Relaxed structures: I-42m Ag2ZnSnS4(001) on Ibam SiS2(010)

1 cell of Ag2ZnSnS4(001) on 1 of SiS2(010), with [100] along [001]; the film is strained by +2.4% and +1.4% in the plane and −2.4% along its normal. The learned potential PET-MAD placed the film on the substrate, for up to three pairs of terminations. DFT then relaxed up to 6 Å on each side of the interface, with the rest of the substrate held and the rest of the film rigid, and the same atoms of each slab alone.

The interface (8 Ag, 32 S, 8 Si, 4 Sn and 4 Zn atoms), relaxed in r2SCAN+rVV10:
56
Lattice="5.5245 0 0 0 5.5796 0 0 0 53.76" pbc="T T F"
S 2.76 1.646 6.587
S 5.522 3.941 6.591
Si 1.379 2.792 7.741
Si 4.141 2.793 7.741
S 5.522 1.631 8.877
S 2.759 3.947 8.883
S 2.762 1.167 11.451
S 0 4.412 11.451
Si 1.381 0 12.579
Si 4.143 0 12.579
S 0 1.167 13.708
S 2.762 4.412 13.708
S 2.762 1.623 16.198
S 0 3.957 16.198
Si 1.381 2.79 17.326
Si 4.143 2.79 17.326
S 0 1.623 18.454
S 2.762 3.957 18.454
S 2.751 1.166 20.982
S 5.523 4.405 20.975
Si 1.374 5.572 22.116
Si 4.136 5.571 22.096
S 5.511 1.167 23.239
S 2.76 4.387 23.229
Ag 4.075 5.565 25.619
S 2.473 1.607 26.187
S 0.178 3.966 26.187
Zn 1.327 5.573 27.538
Sn 4.091 2.782 27.598
S 5.495 1.333 28.954
S 2.689 4.235 28.952
Ag 1.332 2.786 30.552
Ag 4.094 5.573 30.552
S 2.744 1.413 32.15
S 5.432 4.144 32.152
Zn 4.084 2.782 33.517
Sn 1.323 5.571 33.519
S 5.444 1.431 34.885
S 2.741 4.145 34.886
Ag 1.332 2.783 36.483
Ag 4.094 5.576 36.483
S 2.669 1.354 38.083
S 5.506 4.203 38.081
Sn 4.085 2.782 39.45
Zn 1.321 5.572 39.448
S 5.503 1.355 40.817
S 2.681 4.221 40.816
Ag 1.332 2.786 42.414
Ag 4.094 5.573 42.414
S 2.738 1.448 44.016
S 5.455 4.13 44.015
Sn 1.334 0 45.38
Zn 4.093 2.791 45.428
S 5.239 1.185 46.796
S 2.959 4.4 46.797
Ag 1.329 2.8 47.17

The strained slab of I-42m Ag2ZnSnS4(001) alone (8 Ag, 16 S, 4 Sn and 4 Zn atoms), relaxed in r2SCAN+rVV10:
32
Lattice="5.5245 0 0 0 5.5796 0 0 0 34.56" pbc="T T F"
Ag 4.085 5.573 6.556
S 2.467 1.605 6.968
S 0.182 3.966 6.969
Zn 1.325 5.575 8.334
Sn 4.088 2.784 8.382
S 2.687 4.231 9.749
S 5.491 1.339 9.75
Ag 1.331 2.785 11.348
Ag 4.093 5.572 11.348
S 2.743 1.412 12.947
S 5.431 4.143 12.948
Zn 4.083 2.781 14.313
Sn 1.322 5.57 14.315
S 5.443 1.43 15.681
S 2.74 4.144 15.683
Ag 1.331 2.782 17.279
Ag 4.093 5.575 17.279
S 2.668 1.353 18.879
S 5.505 4.202 18.878
Sn 4.084 2.78 20.246
Zn 1.321 5.571 20.244
S 5.502 1.354 21.614
S 2.68 4.22 21.612
Ag 1.331 2.785 23.21
Ag 4.093 5.572 23.21
S 2.737 1.447 24.812
S 5.454 4.129 24.812
Zn 4.092 2.79 26.224
Sn 1.333 5.579 26.176
S 5.238 1.183 27.593
S 2.958 4.399 27.593
Ag 1.328 2.799 27.966
